Relaxed crystal structures

KNiF4 (P4/mmm), relaxed in r2SCAN+U:
{"group": "P4/mmm", "cell": {"a": 3.774, "c": 6.009}, "sites": [["K", "1d", 0.5, 0.5, 0.5], ["Ni", "1a", 0, 0, 0], ["F", "2f", 0, 0.5, 0], ["F", "2g", 0, 0, 0.2993]]}

K3NiF6 (I4/m), relaxed in r2SCAN+U:
{"group": "I4/m", "cell": {"a": 5.874, "c": 9.063}, "sites": [["Ni", "2a", 0, 0, 0], ["K", "2b", 0, 0, 0.5], ["K", "4d", 0, 0.5, 0.25], ["F", "4e", 0, 0, 0.2222], ["F", "8h", 0.28, 0.1302, 0]]}
